Relaxed structures from a DFT study of PH2 adsorbed on Si-terminated Mo5Si3(110)

They can include metastable forms and reference structures, such as a clean host or a free molecule. Learned potentials proposed many of the starting structures, and made any amorphous part.

A slab (H2Mo30PSi24), relaxed in rev-vdW-DF2 with the first 21 atoms held:
57
Lattice="10.0396 0 0 -0.743 10.012 0 0 0 22.5" pbc="T T F"
Si 9.141 0.834 6
Si 7.344 2.503 6
Si 5.547 4.172 6
Si 3.75 5.84 6
Si 1.953 7.509 6
Si 0.156 9.178 6
Mo 6.842 0.161 7.01
Mo 1.4 1.508 7.01
Mo 3.248 3.498 7.01
Mo 7.846 4.845 7.01
Mo -0.346 6.835 7.01
Mo 4.251 8.183 7.01
Si 4.121 0.834 7.129
Si 0.527 4.172 7.129
Si 6.973 7.509 7.129
Mo 8.93 2.409 8.058
Mo 5.758 2.597 8.058
Mo 5.335 5.746 8.058
Mo 2.164 5.935 8.058
Mo 1.741 9.083 8.058
Mo 8.61 9.272 8.058
Mo 5.005 0.014 9.415
Si 0.782 0.843 9.395
Si 7.468 0.834 9.381
Si 3.865 4.163 9.395
Si 7.219 4.172 9.381
Mo -0.357 4.992 9.415
Mo 7.854 6.69 9.428
Si 0.279 7.51 9.381
Si 3.626 7.508 9.381
Mo 6.091 8.328 9.428
Mo 3.233 1.659 9.451
Mo 1.415 3.347 9.451
Mo 8.955 2.411 10.736
Mo 5.732 2.595 10.736
Mo 5.335 5.746 10.72
Mo 2.164 5.909 10.736
Mo 1.742 9.11 10.736
Mo 8.61 9.272 10.72
Mo 6.834 0.151 11.733
Mo 7.853 4.855 11.733
Mo -0.355 6.827 11.733
Mo 4.26 8.191 11.733
Si 4.162 0.797 11.79
Si 0.486 4.21 11.789
Si 6.973 7.509 11.835
Mo 1.387 1.494 11.901
Mo 3.26 3.512 11.901
Si 7.343 2.503 12.738
Si 1.953 7.509 12.738
Si 9.102 0.817 12.776
Si 5.585 4.189 12.776
Si 3.764 5.88 12.776
Si 0.141 9.138 12.776
P 2.32 2.506 13.898
H 3.117 1.766 14.818
H 1.519 3.249 14.811

A slab (H2Mo30PSi24), relaxed in rev-vdW-DF2 with the first 21 atoms held:
57
Lattice="10.0396 0 0 -0.743 10.012 0 0 0 22.5" pbc="T T F"
Si 9.141 0.834 6
Si 7.344 2.503 6
Si 5.547 4.172 6
Si 3.75 5.84 6
Si 1.953 7.509 6
Si 0.156 9.178 6
Mo 6.842 0.161 7.01
Mo 1.4 1.508 7.01
Mo 3.248 3.498 7.01
Mo 7.846 4.845 7.01
Mo -0.346 6.835 7.01
Mo 4.251 8.183 7.01
Si 4.121 0.834 7.129
Si 0.527 4.172 7.129
Si 6.973 7.509 7.129
Mo 8.93 2.409 8.058
Mo 5.758 2.597 8.058
Mo 5.335 5.746 8.058
Mo 2.164 5.935 8.058
Mo 1.741 9.083 8.058
Mo 8.61 9.272 8.058
Mo 5.003 0.017 9.428
Si 0.773 0.835 9.379
Si 7.468 0.837 9.382
Mo 3.24 1.655 9.427
Mo 1.411 3.352 9.409
Si 3.873 4.176 9.379
Si 7.228 4.178 9.391
Mo -0.363 4.995 9.439
Si 0.276 7.498 9.398
Si 3.624 7.508 9.381
Mo 6.09 8.33 9.42
Mo 7.861 6.686 9.459
Mo 8.933 2.436 10.741
Mo 5.754 2.596 10.717
Mo 5.37 5.75 10.733
Mo 2.135 5.937 10.743
Mo 1.744 9.095 10.719
Mo 8.609 9.239 10.733
Mo 6.836 0.16 11.735
Mo 1.409 1.529 11.727
Mo 3.235 3.494 11.728
Mo 4.262 8.198 11.728
Si 4.123 0.838 11.836
Si 0.567 4.138 11.776
Si 6.927 7.55 11.812
Mo 7.852 4.859 11.876
Mo -0.353 6.84 11.891
Si 9.137 0.832 12.74
Si 3.755 5.847 12.738
Si 7.331 2.482 12.771
Si 5.507 4.151 12.764
Si 1.992 7.54 12.77
Si 0.183 9.227 12.766
H 9.356 6.944 13.889
P 8.641 5.643 14.091
H -0.233 4.893 14.486
